Relaxed structures: amorphous As42Ge18Te40

A learned potential made each cell by melting and quenching, and set its density. DFT then relaxed only the atoms.

A cell of the glass (As34Ge14Te32), relaxed in r2SCAN-D3:
80
Lattice="13.5714 0 0 0 13.5714 0 0 0 13.5714" pbc="T T T"
Te 5.451 4.49 0.356
As 9.109 8.989 0.608
Ge 8.191 0.164 0.798
Ge 2.625 1.786 0.832
As 1.406 7.476 0.784
Te 5.873 10.69 1.134
Ge 1.865 11.403 1.059
Te 8.929 6.498 1.495
Te 9.113 2.35 1.691
As 4.636 1.486 2.193
Te 11.176 9.368 2.172
Ge 3.781 11.159 2.551
As 1.021 2.199 2.658
Te 7.7 12.087 2.77
Te 0.003 11.855 2.878
Te 4.448 7.398 3.142
Te 7.258 4.675 3.556
Te 3.15 3.336 3.697
Ge 9.833 7.658 3.689
As 3.932 13.296 3.771
As 12.362 4.882 3.899
As 1.452 0.179 3.959
Te 10.089 0.385 3.989
As 2.955 9.354 4.019
As 0.726 6.3 4.547
Te 6.629 2.329 4.94
Te 8.032 8.684 5.33
As 4.468 6.051 5.422
As 10.883 6.195 5.363
Ge 6.933 6.316 5.623
As 13.167 3.369 5.699
Te 10.214 11.535 5.659
As 9.023 2.046 5.822
Ge 13.279 0.701 5.879
As 1.658 4.623 5.97
Ge 4.57 9.605 5.958
Te 12.681 7.899 6.252
As 6.674 12.226 6.615
As 4.57 13.5 7.049
Te 3.225 7.551 7.126
Te 2.852 11.428 7.135
Te 12.387 11.601 7.322
As 8.363 0.318 7.474
Te 1.43 1.321 7.837
Te 7.876 5.104 7.757
As 5.702 3.676 7.977
Te 12.053 4.24 7.983
Ge 6.797 1.624 8.931
Te 11.487 7.878 8.99
As 5.535 9.643 9.128
As 6.889 11.75 9.084
As 10.791 0.907 9.189
Ge 12.939 2.081 9.214
As 5.11 13.47 9.465
As 11.055 12.008 9.574
Te 3.167 10.547 9.767
As 4.992 4.973 9.951
As 0.264 8.29 10.066
As 8.138 7.616 10.422
Te 3.298 3.083 10.594
As 13.165 12.083 10.885
Te 10.556 4.566 11.078
Ge 7.513 1.995 11.272
As 0.248 6.047 11.255
Ge 10.016 1.855 11.362
Te 6.045 8.735 11.535
Te 0.08 2.663 11.647
Ge 6.611 4.239 11.636
Te 10.104 8.902 11.63
As 13.12 9.76 11.938
As 8.445 5.783 12.051
As 2.432 6.302 12.433
Te 9.521 12.42 12.504
Te 6.178 0.215 12.668
Te 2.09 13.31 12.873
As 1.816 9.582 12.965
As 11.764 1.62 13.12
Ge 3.062 3.928 13.063
As 12.114 12.737 13.077
Te 12.621 6.626 13.513

A cell of the glass (As34Ge15Te32), relaxed in r2SCAN-D3:
81
Lattice="13.6196 0 0 0 13.6196 0 0 0 13.6196" pbc="T T T"
Te 2.504 4.95 0.124
As 10.776 5.7 0.074
Te 5.6 2.27 0.373
Ge 9.092 3.855 0.422
Te 3.325 8.712 0.421
Ge 1.105 2.811 0.494
As 8.367 10.944 0.481
As 10.703 0.224 0.776
Te 12.458 9.997 0.759
Te 7.379 7.731 1.612
As 2.126 0.916 1.679
Ge 10.485 11.49 1.677
Te 4.968 11.692 1.914
Te 12.776 4.113 1.972
As 11.478 7.944 2.114
Te 7.443 4.951 2.168
As 0.076 6.693 2.202
Te 9.668 2.101 2.377
As 3.615 2.516 2.821
As 6.685 13.455 2.874
Te 5.637 8.149 3.73
Te 12.883 12.387 4.012
As 10.569 11.205 4.14
Ge 5.04 1.073 4.231
Te 13.124 2.844 4.412
As 11.391 8.863 4.437
Ge 2.067 3.389 4.627
As 0.241 9.056 4.606
As 0.161 6.511 4.654
Te 2.69 11.77 4.76
As 2.548 5.838 4.934
Ge 7.552 9.616 4.876
Ge 6.664 12 4.918
Te 10.308 5.485 5.151
Te 6.318 2.971 5.502
As 4.616 12.991 5.985
As 8.24 6.423 6.486
Te 8.284 13.18 6.627
Te 12.878 13.397 6.735
Te 2.303 2.198 6.95
Ge 1.183 11.606 6.89
As 11.805 6.46 7.136
As 0.253 9.297 7.089
As 10.256 3.097 7.261
Te 6.49 9.331 7.343
As 2.162 5.878 7.405
Te 2.732 8.482 7.474
Ge 4.701 2.986 7.555
As 10.625 9.826 7.578
Ge 8.415 10.945 8.006
As 9.808 7.534 8.226
As 12.182 4.278 8.273
Te 8.187 4.445 8.275
Te 4.553 5.441 8.416
Te 2.611 12.397 9.045
Te 10.525 1.208 9.205
Ge 0.262 0.37 9.436
Te 5.416 1.391 9.514
Te 11.712 10.412 9.909
As 1.267 2.644 10.174
As 10.937 4.929 10.293
Te 7.447 11.75 10.314
Ge 11.425 7.811 10.462
As 2.026 10.508 10.834
Ge 3.426 2.057 11.171
As 10.509 2.691 11.324
Te 6.119 8.743 11.376
Te 7.952 2.947 11.831
As 12.979 13.358 11.758
Te 13.613 7.403 11.908
As 9.453 11.67 12.004
As 13.445 2.142 12.114
As 12.636 5.023 12.12
Ge 4.166 10.318 12.14
As 4.51 3.982 12.346
Te 9.365 7.421 12.332
Te 1.396 12.103 12.82
As 5.226 12.396 13.049
Ge 3.564 0.583 13.193
As 5.31 7.191 13.363
As 8.441 13.372 13.478

A cell of the glass (As34Ge15Te33), relaxed in r2SCAN-D3:
82
Lattice="13.6876 0 0 0 13.6876 0 0 0 13.6876" pbc="T T T"
Te 2.103 3.126 0.059
Ge 5.525 12.232 0.242
As 4.74 0.882 0.556
As 12.198 8.921 0.948
Te 3.243 11.18 1.178
Te 10.485 10.895 1.344
Te 10.062 0.733 1.434
As 6.115 4.53 1.376
As 5.53 7.765 1.546
Te 8.108 8.157 1.497
As 6.629 2.106 1.645
Te 12.722 4.253 1.725
Te 2.625 6.71 1.653
Ge 3.675 4.263 1.807
As 6.941 11.474 2.207
As 0.195 6.484 2.556
As 3.738 0 2.675
Ge 5.046 9.928 2.688
Te 0.029 0.185 3.127
Te 0.461 9.961 3.514
As 11.035 4.529 3.743
As 10.821 6.984 3.689
As 6.01 13.184 3.702
Ge 0.858 2.707 3.848
Ge 8.341 6.987 3.845
Te 3.592 2.658 3.902
As 6.899 4.916 3.897
Ge 1.59 12.234 4.662
Te 8.7 2.104 4.825
As 0.999 5.875 4.807
Te 4.748 6.037 4.896
As 4.143 9.959 5.08
Ge 0.229 8.205 5.425
As 12.286 0.818 5.624
Ge 12.705 4.637 5.588
As 5.891 11.626 5.583
Te 9.915 11.851 5.639
As 11.477 7.996 5.896
Te 7.981 8.505 5.931
As 6.489 2.595 6.182
As 0.184 2.576 6.297
Ge 5.446 8.137 6.284
Ge 8.763 0.249 6.627
Te 13.617 12.572 6.757
Te 4.561 13.26 7.126
As 11.462 5.956 7.25
Te 7.703 4.576 7.406
Te 1.612 9.097 7.494
Te 3.325 4.307 7.75
As 6.736 0.836 7.953
Te 10.661 1.278 8.162
Te 10.039 10.82 8.168
As 13.521 6.224 8.648
Ge 5.579 5.283 8.768
As 4.992 7.721 8.813
Ge 2.257 12.801 9.189
As 13.322 8.653 9.268
As 7.115 8.857 9.498
Ge 11.048 12.789 9.619
Ge 2.34 3.25 9.959
Te 8.797 6.914 9.984
Te 13.429 2.777 10.246
As 12.188 5.063 10.366
Te 3.536 1.067 10.636
Te 13.459 12.557 10.596
Te 3.294 10.973 10.987
Te 6.093 4.059 11.105
Te 8.189 1.15 11.256
Te 11.056 9.601 11.322
As 0.926 8.444 11.427
As 5.758 11.754 11.436
As 9.447 12.518 11.58
Te 2.568 5.064 11.853
As 6.87 9.575 11.881
As 7.567 5.936 12.198
Te 13.241 6.369 12.452
Te 4.836 8.163 12.723
As 13.264 10.182 12.668
As 10.881 7.608 12.989
Te 9.466 4.497 13.42
As 11.216 12.834 13.376
Ge 8.43 2.111 13.637

A cell of the glass (As34Ge14Te32), relaxed in r2SCAN-D3:
80
Lattice="13.5714 0 0 0 13.5714 0 0 0 13.5714" pbc="T T T"
As 0.17 13.429 0.366
Te 12.888 7.555 0.482
As 11.259 0.106 0.782
Ge 5.117 8.004 0.798
As 3.656 3.557 0.882
Te 7.759 4.82 0.866
Ge 3.935 10.308 0.966
As 11.521 2.541 1.174
Te 7.579 11.771 1.433
Ge 9.017 2.604 1.555
Te 9.378 8.287 1.701
As 1.538 10.17 1.667
As 4.73 0.264 2.032
As 0.75 12.335 2.607
As 5.307 11.545 2.673
Ge 11.686 7.722 2.774
As 6.472 7.756 2.91
Te 1.396 6.176 3.004
Ge 8.903 10.41 3.163
Te 6.75 5.186 3.414
Te 11.266 11.489 3.352
Te 12.713 2.036 3.47
Te 2.702 0.14 3.641
Te 11.01 5.477 3.847
Te 7.939 1.906 3.871
Ge 13.363 4.484 4.224
As 12.35 9.394 4.481
Te 3.961 3.441 4.688
Te 4.584 8.052 4.761
Ge 3.126 5.889 4.901
As 8.862 7.709 5.278
As 7.764 9.953 5.329
As 9.306 3.337 5.722
As 2.035 2.44 6.216
As 10.936 8.617 6.359
Te 0.72 11.845 6.357
As 2.394 9.739 6.539
As 7.279 4.493 6.624
As 0.639 7.94 6.573
As 0.439 4.278 6.656
As 9.68 10.746 6.726
Te 11.865 0.785 6.875
Te 7.807 0.029 7.147
As 2.107 6.017 7.108
As 8.088 6.77 7.458
As 9.608 1.844 7.701
Te 5.612 7.437 8.189
Ge 11.892 12.061 8.303
Te 3.494 2.442 8.427
Te 10.967 5.432 8.404
Te 4.152 13.323 8.356
As 8.734 9.687 8.763
Ge 1.857 12.104 8.776
Te 6.312 10.715 8.947
As 2.565 9.733 9.035
Te 7.174 3.545 9.146
Te 0.065 8.739 9.055
As 7.425 13.043 9.677
Ge 8.863 5.449 10.002
Te 0.046 13.129 10.331
As 3.179 4.875 10.413
Te 9.698 11.78 10.397
Ge 6.653 6.789 10.582
Ge 12.348 6.222 10.694
Te 11.619 2.487 10.915
Te 10.794 8.419 11.027
As 2.086 2.819 11.373
As 5.494 4.799 11.473
Ge 10.31 0.452 12.074
Te 10.371 4.644 12.104
Te 6.57 8.756 12.296
Te 4.483 11.637 12.312
As 4.221 2.096 12.412
As 2.032 6.078 12.354
Te 0.519 11.001 12.9
Te 8.046 1.427 12.976
Ge 11.392 9.672 13.338
As 4.247 5.786 13.397
As 1.35 3.992 13.523
As 3.307 0.058 13.569

A cell of the glass (As34Ge15Te33), relaxed in r2SCAN-D3:
82
Lattice="13.6876 0 0 0 13.6876 0 0 0 13.6876" pbc="T T T"
Ge 3.504 0.628 0.133
Te 10.576 7.143 0.142
As 4.643 8.393 0.151
Ge 12.886 5.871 0.393
As 3.447 11.864 0.87
Te 10.568 11.564 1.154
Te 1.015 7.535 1.283
As 10.215 4.071 1.699
As 12.732 3.929 1.929
Te 4.603 3.95 1.928
Ge 10.195 9.07 1.892
Te 7.584 8.802 2.276
Te 9.408 1.741 2.519
Te 2.848 1.848 2.463
Te 0.633 11.259 2.704
Te 6.744 12.854 2.863
As 4.175 12.305 3.208
Ge 11.99 12.257 3.255
Te 3.547 5.797 3.648
As 9.822 5.458 3.708
As 8.027 10.829 3.847
Te 12.995 0.97 3.918
Te 7.25 5.247 3.905
As 4.263 9.901 3.869
Te 13.201 5.472 3.993
Ge 6.751 2.502 4.153
Te 11.081 8.654 4.327
Ge 10.673 1.866 4.799
As 1.387 12.014 5.079
Ge 0.757 3.415 5.222
Te 1.323 8.079 5.172
As 11.104 11.119 5.291
Ge 6.183 10.242 5.36
Te 4.252 2.192 5.525
As 10.655 4.198 5.687
As 3.047 4.413 5.83
As 2.797 10.113 5.854
Te 9.505 0.27 6.442
As 7.485 1.922 6.616
As 13.163 11.449 6.594
Te 6.598 8.039 6.726
Te 5.546 12.315 6.826
As 8.561 4.093 7.072
Ge 13.478 9.051 7.057
As 1.41 0.683 7.567
Te 13.263 3.91 7.576
As 11.536 7.668 7.694
As 9.766 9.414 8.091
As 4.783 8.803 8.451
As 7.376 11.843 8.632
Te 5.657 4.776 8.764
As 2.742 12.784 8.982
Te 10.067 3.46 9.133
As 13.252 0.811 9.232
As 1.256 2.572 9.153
Te 1.043 8.766 9.317
Te 11.036 11.228 9.49
Te 4.457 1.027 9.587
As 3.108 5.373 9.862
Ge 6.931 0.196 9.985
As 12.53 7.531 10.003
Ge 6.06 10.265 10.007
As 4.971 6.937 10.053
As 9.306 8.022 10.148
Ge 8.166 2.351 10.488
Te 0.918 12.958 10.936
As 11.195 9.257 11.209
Ge 5.971 3.436 11.437
As 4.243 11.101 11.481
As 7.718 9.298 11.554
Ge 2.134 1.797 11.835
Te 12.827 4.639 11.751
As 3.295 8.801 11.802
Ge 6.283 7.425 12.235
Te 9.533 0.925 12.263
Te 3.229 4.517 12.269
As 7.333 13.191 12.376
Te 13.278 2.126 12.817
Te 0.911 9.276 12.845
Te 7.43 5.225 12.884
Te 6.03 1.456 13.601
As 5.496 10.785 13.638

A cell of the glass (As34Ge14Te32), relaxed in r2SCAN-D3:
80
Lattice="13.5714 0 0 0 13.5714 0 0 0 13.5714" pbc="T T T"
Te 10.504 1.701 0.175
As 9.289 10.814 0.296
Te 3.626 0.492 0.364
Ge 4.858 4.776 0.476
As 4.982 7.291 0.665
Te 12.922 10.091 0.748
Te 0.252 3.311 1.265
Te 5.046 10.575 1.26
Ge 8.248 5.628 1.396
Ge 2.472 7.022 1.809
Ge 5.943 1.344 1.984
Ge 2.478 2.156 2.034
Te 1.883 9.507 2.176
Te 8.747 12.528 2.215
Te 0.06 13.111 2.42
As 4.442 3.438 2.608
Te 6.442 6.756 2.88
Te 10.083 4.905 3.037
Ge 6.502 11.623 3.171
Ge 9.791 7.527 3.825
As 1.984 0.571 3.884
Te 12.481 7.755 3.872
Ge 13.132 5.065 4.034
As 5.206 13.499 4.014
Te 8.478 2.289 4.093
Te 12.984 11.364 4.433
Te 2.13 6.005 4.509
As 4.325 4.526 4.97
As 4.911 8.918 4.956
As 7.109 10.029 4.951
Te 0.166 2.051 5.12
As 7.162 0.356 5.425
As 7.634 3.982 5.934
Te 3.415 10.921 5.867
As 4.021 2.283 6.093
As 11.955 12.921 6.301
Te 1.278 9.223 6.361
Te 9.406 7.364 6.588
Te 12.325 4.759 6.835
As 6.017 7.73 6.869
Te 10.595 10.676 6.946
As 6.483 11.469 6.861
As 11.998 7.397 6.956
As 6.369 2.083 7.062
Ge 9.67 4.146 7.553
As 0.446 1.762 7.714
Te 4.185 6.085 7.787
As 0.413 12.83 7.765
Te 10.055 1.538 8.143
As 2.743 2.647 8.234
As 8.608 11.792 8.203
As 5.7 9.605 8.431
Te 2.234 7.913 8.633
Te 3.445 0.556 9.606
Te 12.164 6.828 9.645
As 7.864 9.895 9.627
As 9.441 5.52 9.666
Te 7.145 3.93 9.771
As 12.592 12.339 9.786
As 0.252 10.203 10.325
Ge 9.064 2.237 10.462
Te 12.942 3.325 10.585
As 11.747 9.014 11.007
Te 6.488 11.689 11.014
As 10.509 4.036 11.41
Ge 4.781 1.72 11.679
Te 3.469 4.101 11.783
As 9.784 12.225 11.841
As 0.12 13.375 11.78
Te 3.008 7.971 11.871
As 6.687 7.884 12.29
As 8.485 0.694 12.372
Ge 0.862 4.415 12.518
As 1.066 11.14 12.464
As 12.385 7.833 13.142
Ge 6.962 10.182 13.11
Ge 1.119 6.849 13.191
Te 9.088 7.348 13.188
As 11.715 13.015 13.243
Te 7.222 3.767 13.481
